Relaxed structures from a DFT study of pyrrole adsorbed on dried amorphous SiO2, with strained, exposed Si and 1.4 free OH per nm²

They can include metastable forms and reference structures, such as a clean host or a free molecule. Learned potentials proposed many of the starting structures, and made any amorphous part.

A slab (C4H13NO58Si29), relaxed in r2SCAN+rVV10 with the first 34 atoms held:
105
Lattice="12.0481 0 0 -0.1842 12.0409 0 0 0 31" pbc="T T F"
H 6.495 8.504 5
H 1.397 2.37 5.221
H 5.891 4.253 5.189
H 11.44 11.547 5.236
O 0.269 11.591 5.618
O 0.771 2.226 5.933
O 8.161 3.645 6.092
H 10.633 4.226 6.212
Si 6.606 3.958 6.436
Si 6.571 8.685 6.449
Si 0.771 0.764 6.654
O 7.192 10.182 6.744
H 2.94 4.14 6.884
Si 9.444 3.98 7.027
O 5.941 2.668 7.147
O 7.549 7.546 7.092
O 5.076 8.57 7.086
O 2.237 0.405 7.21
O 6.488 5.182 7.481
O 9.145 0.083 7.704
O 11.695 0.874 7.784
O 9.067 5.368 7.81
O 3.884 10.753 7.875
O 9.703 2.679 7.951
Si 7.654 6.183 7.968
Si 7.948 10.878 8
Si 3.326 0.06 8.346
Si 10.2 1.178 8.301
Si 4.285 9.267 8.312
O 8.806 9.659 8.647
O 2.967 8.441 8.835
O 6.863 11.426 9.101
O 5.329 9.28 9.562
O 2.308 11.819 9.685
Si 2.999 4.277 8.365
O 3.069 5.872 8.538
Si 5.36 2.493 8.63
O 4.486 1.14 8.657
O 4.362 3.691 9.017
O 1.773 3.609 9.219
O 6.681 2.601 9.549
O 7.372 6.42 9.543
Si 2.873 7.038 9.607
O 10.404 1.044 9.88
Si 9.173 9.514 10.241
O 1.423 6.795 10.3
O 10.661 10.049 10.541
O 9.191 3.194 10.715
O 4.113 7.118 10.663
Si 7.121 11.608 10.692
Si 7.708 2.535 10.773
Si 1.366 3.278 10.767
O 9.03 7.991 10.768
O 11.815 3.088 10.863
O 8.066 0.965 10.98
Si 10.473 2.198 11.015
Si 7.737 7.036 10.988
Si 5.052 8.426 10.954
O 8.079 10.376 11.076
Si 2.038 0.266 11.168
O 2.101 1.905 11.263
O 6.47 7.913 11.523
O 0.335 11.848 11.467
O 1.761 4.59 11.69
O 5.857 11.77 11.7
Si 1.203 6.132 11.763
Si 11.344 10.668 11.886
O 4.289 9.358 12.023
O 6.96 3.13 12.053
O 8.055 5.922 12.112
O 11.727 6.095 12.336
O 2.837 11.625 12.274
O 10.419 1.457 12.426
O 0.254 9.473 12.471
O 1.947 7.228 12.739
O 10.156 11.12 12.892
Si 3.618 10.418 13.039
Si 6.307 0.023 13.322
Si 9.444 0.474 13.408
Si 1.199 8.543 13.389
O 7.724 11.692 13.544
Si 7.341 2.75 13.586
Si 8.184 5.73 13.727
O 6.158 1.584 13.871
O 8.69 1.968 13.922
Si 11.356 6.334 13.918
O 2.453 9.535 13.875
O 4.857 11.131 13.904
O 9.76 6.09 14.09
O 7.622 4.258 14.213
H 7.279 7.692 14.291
O 0.06 7.767 14.355
O 7.24 6.767 14.54
O -0.022 5.17 14.862
H 0.935 2.486 15.046
H 10.53 2.652 15.017
C 10.37 0.526 15.24
C 0.282 1.639 15.197
N 11.024 1.795 15.236
H 0.822 5.413 15.249
C 0.598 0.267 15.313
H 1.408 11.891 15.313
C 11.269 11.633 15.385
H 11.132 10.565 15.469
H 9.499 0.457 15.891

A slab (C4H13NO58Si29), relaxed in r2SCAN+rVV10 with the first 34 atoms held:
105
Lattice="12.0481 0 0 -0.1842 12.0409 0 0 0 31" pbc="T T F"
H 6.495 8.504 5
H 1.397 2.37 5.221
H 5.891 4.253 5.189
H 11.44 11.547 5.236
O 0.269 11.591 5.618
O 0.771 2.226 5.933
O 8.161 3.645 6.092
H 10.633 4.226 6.212
Si 6.606 3.958 6.436
Si 6.571 8.685 6.449
Si 0.771 0.764 6.654
O 7.192 10.182 6.744
H 2.94 4.14 6.884
Si 9.444 3.98 7.027
O 5.941 2.668 7.147
O 7.549 7.546 7.092
O 5.076 8.57 7.086
O 2.237 0.405 7.21
O 6.488 5.182 7.481
O 9.145 0.083 7.704
O 11.695 0.874 7.784
O 9.067 5.368 7.81
O 3.884 10.753 7.875
O 9.703 2.679 7.951
Si 7.654 6.183 7.968
Si 7.948 10.878 8
Si 3.326 0.06 8.346
Si 10.2 1.178 8.301
Si 4.285 9.267 8.312
O 8.806 9.659 8.647
O 2.967 8.441 8.835
O 6.863 11.426 9.101
O 5.329 9.28 9.562
O 2.308 11.819 9.685
Si 2.976 4.289 8.354
O 3.071 5.882 8.525
Si 5.342 2.505 8.635
O 4.484 1.142 8.65
O 4.332 3.695 9.01
O 1.74 3.632 9.197
O 7.396 6.399 9.555
Si 2.849 7.041 9.598
O 6.589 2.648 9.651
O 10.466 1.08 9.869
O 1.389 6.799 10.256
Si 9.108 9.522 10.279
O 9.166 3.245 10.545
O 4.084 7.119 10.673
O 10.522 10.167 10.73
Si 7.071 11.62 10.682
O 8.115 0.935 10.849
Si 7.732 2.514 10.763
Si 1.366 3.321 10.758
O 9.012 7.992 10.784
Si 10.452 2.297 10.926
O 11.809 3.158 10.885
Si 7.743 6.998 11.023
Si 5.053 8.424 10.951
O 7.947 10.329 11.081
Si 2.027 0.294 11.161
O 2.098 1.937 11.227
O 6.442 7.849 11.517
O 0.31 11.919 11.492
O 5.791 11.916 11.643
O 1.787 4.639 11.652
Si 1.19 6.172 11.746
O 4.306 9.38 12.008
Si 11.334 10.764 12.011
O 7.207 2.955 12.197
O 8.068 5.887 12.153
O 10.206 1.595 12.339
O 11.736 6.115 12.342
O 2.822 11.636 12.254
H 4.272 5.91 12.423
O 1.937 7.323 12.649
O 0.23 9.568 12.559
H 4.519 3.46 12.882
Si 3.61 10.435 13.022
O 10.262 11.334 13.146
Si 9.329 0.518 13.234
Si 6.268 0.061 13.279
O 7.7 11.701 13.303
N 4.365 5.532 13.354
Si 1.199 8.581 13.41
C 4.5 4.208 13.657
Si 7.525 2.645 13.765
Si 8.273 5.696 13.781
Si 11.416 6.346 13.949
O 2.478 9.549 13.867
O 4.855 11.158 13.861
O 6.256 1.551 13.991
O 9.817 6.138 14.107
O 8.81 1.73 14.253
O 7.891 4.156 14.272
O 0.103 7.78 14.358
C 4.34 6.274 14.503
H 4.198 7.342 14.473
O 7.366 6.724 14.617
H 6.454 6.46 14.825
O 0.141 5.254 14.863
C 4.579 4.094 15.028
H 11.778 4.396 14.982
H 4.678 3.172 15.577
C 4.48 5.404 15.565
H 4.485 5.679 16.608

A slab (C4H13NO58Si29), relaxed in r2SCAN+rVV10 with the first 34 atoms held:
105
Lattice="12.0481 0 0 -0.1842 12.0409 0 0 0 31" pbc="T T F"
H 6.495 8.504 5
H 1.397 2.37 5.221
H 5.891 4.253 5.189
H 11.44 11.547 5.236
O 0.269 11.591 5.618
O 0.771 2.226 5.933
O 8.161 3.645 6.092
H 10.633 4.226 6.212
Si 6.606 3.958 6.436
Si 6.571 8.685 6.449
Si 0.771 0.764 6.654
O 7.192 10.182 6.744
H 2.94 4.14 6.884
Si 9.444 3.98 7.027
O 5.941 2.668 7.147
O 7.549 7.546 7.092
O 5.076 8.57 7.086
O 2.237 0.405 7.21
O 6.488 5.182 7.481
O 9.145 0.083 7.704
O 11.695 0.874 7.784
O 9.067 5.368 7.81
O 3.884 10.753 7.875
O 9.703 2.679 7.951
Si 7.654 6.183 7.968
Si 7.948 10.878 8
Si 3.326 0.06 8.346
Si 10.2 1.178 8.301
Si 4.285 9.267 8.312
O 8.806 9.659 8.647
O 2.967 8.441 8.835
O 6.863 11.426 9.101
O 5.329 9.28 9.562
O 2.308 11.819 9.685
Si 2.994 4.277 8.364
O 3.068 5.872 8.535
Si 5.359 2.494 8.631
O 4.487 1.139 8.657
O 4.357 3.689 9.017
O 1.764 3.615 9.216
O 7.38 6.419 9.546
O 6.676 2.609 9.554
Si 2.869 7.038 9.604
O 10.408 1.044 9.882
Si 9.164 9.515 10.244
O 1.418 6.797 10.294
O 10.651 10.057 10.542
O 9.199 3.191 10.71
O 4.104 7.119 10.665
Si 7.112 11.61 10.69
Si 7.715 2.534 10.77
Si 1.366 3.282 10.766
O 9.026 7.994 10.775
O 11.818 3.081 10.88
O 8.069 0.962 10.972
Si 10.475 2.191 11.027
Si 7.736 7.035 10.996
Si 5.048 8.424 10.95
O 8.063 10.373 11.076
Si 2.038 0.278 11.162
O 2.115 1.915 11.252
O 6.456 7.895 11.523
O 0.33 11.873 11.452
O 1.759 4.598 11.684
O 5.833 11.792 11.677
Si 1.204 6.136 11.76
Si 11.344 10.691 11.872
O 4.287 9.359 12.02
O 6.985 3.122 12.061
O 8.052 5.915 12.12
O 11.729 6.118 12.337
O 2.826 11.626 12.268
O 10.403 1.461 12.446
O 0.264 9.501 12.459
O 1.947 7.243 12.725
O 10.159 11.144 12.88
Si 3.618 10.429 13.028
Si 6.286 0.038 13.3
Si 9.413 0.463 13.408
Si 1.211 8.559 13.363
O 7.697 11.689 13.495
Si 7.367 2.742 13.595
Si 8.215 5.737 13.733
O 6.165 1.592 13.871
Si 11.377 6.353 13.922
O 2.457 9.542 13.871
O 4.848 11.145 13.893
O 8.704 1.947 13.958
O 9.778 6.105 14.106
O 7.633 4.262 14.208
O 0.048 7.816 14.343
H 6.444 6.864 14.487
O 7.4 6.875 14.557
O 0.102 5.295 14.884
H 11.745 4.429 14.958
H 11.89 1.5 15.304
H 0.983 11.177 15.277
C 10.058 0.178 15.437
C 11.47 0.511 15.384
H 11.306 9.362 15.373
C -0.07 11.385 15.375
N 11.066 10.344 15.5
H 8.972 10.153 15.609
C 9.826 10.811 15.565
H 9.299 0.819 15.86

A slab (C4H13NO58Si29), relaxed in r2SCAN+rVV10 with the first 34 atoms held:
105
Lattice="12.0481 0 0 -0.1842 12.0409 0 0 0 31" pbc="T T F"
H 6.495 8.504 5
H 1.397 2.37 5.221
H 5.891 4.253 5.189
H 11.44 11.547 5.236
O 0.269 11.591 5.618
O 0.771 2.226 5.933
O 8.161 3.645 6.092
H 10.633 4.226 6.212
Si 6.606 3.958 6.436
Si 6.571 8.685 6.449
Si 0.771 0.764 6.654
O 7.192 10.182 6.744
H 2.94 4.14 6.884
Si 9.444 3.98 7.027
O 5.941 2.668 7.147
O 7.549 7.546 7.092
O 5.076 8.57 7.086
O 2.237 0.405 7.21
O 6.488 5.182 7.481
O 9.145 0.083 7.704
O 11.695 0.874 7.784
O 9.067 5.368 7.81
O 3.884 10.753 7.875
O 9.703 2.679 7.951
Si 7.654 6.183 7.968
Si 7.948 10.878 8
Si 3.326 0.06 8.346
Si 10.2 1.178 8.301
Si 4.285 9.267 8.312
O 8.806 9.659 8.647
O 2.967 8.441 8.835
O 6.863 11.426 9.101
O 5.329 9.28 9.562
O 2.308 11.819 9.685
Si 3.001 4.28 8.363
O 3.074 5.874 8.534
Si 5.359 2.492 8.63
O 4.485 1.139 8.655
O 4.364 3.692 9.018
O 1.773 3.614 9.214
O 7.376 6.418 9.545
O 6.676 2.586 9.555
Si 2.866 7.038 9.606
O 10.409 1.048 9.882
Si 9.165 9.51 10.244
O 1.415 6.79 10.29
O 10.65 10.053 10.546
O 9.193 3.197 10.691
O 4.102 7.12 10.666
Si 7.113 11.606 10.69
Si 7.716 2.528 10.768
Si 1.374 3.289 10.766
O 9.023 7.989 10.773
O 11.821 3.097 10.867
O 8.079 0.955 10.989
Si 10.478 2.212 11.007
Si 7.731 7.032 10.996
Si 5.044 8.426 10.952
O 8.064 10.37 11.077
Si 2.035 0.276 11.164
O 2.107 1.913 11.254
O 6.454 7.895 11.523
O 0.325 11.871 11.453
O 1.771 4.6 11.683
O 5.839 11.791 11.681
Si 1.206 6.14 11.765
Si 11.345 10.684 11.878
O 4.287 9.363 12.022
O 6.989 3.115 12.061
O 8.042 5.909 12.117
O 11.734 6.095 12.345
O 2.826 11.627 12.269
O 10.394 1.494 12.433
O 0.256 9.502 12.473
O 1.947 7.258 12.715
O 10.153 11.162 12.87
Si 3.606 10.423 13.034
Si 6.282 0.033 13.305
Si 9.4 0.472 13.345
Si 1.194 8.556 13.386
O 7.702 11.692 13.509
Si 7.358 2.744 13.598
Si 8.211 5.737 13.731
O 6.162 1.589 13.872
Si 11.376 6.345 13.931
O 2.452 9.543 13.877
O 4.845 11.143 13.894
O 8.694 1.94 13.971
O 9.773 6.086 14.101
O 7.626 4.259 14.211
O 0.058 7.784 14.343
H 6.437 6.885 14.446
O 7.39 6.871 14.551
H 11.823 1.654 14.784
O 0.073 5.264 14.897
H 11.644 4.444 15.033
N 10.17 0.291 15.166
C 11.557 0.681 15.159
H 1.143 11.65 15.608
C 0.065 11.677 15.565
H 9.57 0.951 15.664
C 9.959 10.997 15.696
H 9.013 10.488 15.776
C 11.221 10.591 15.91
H 11.517 9.61 16.244
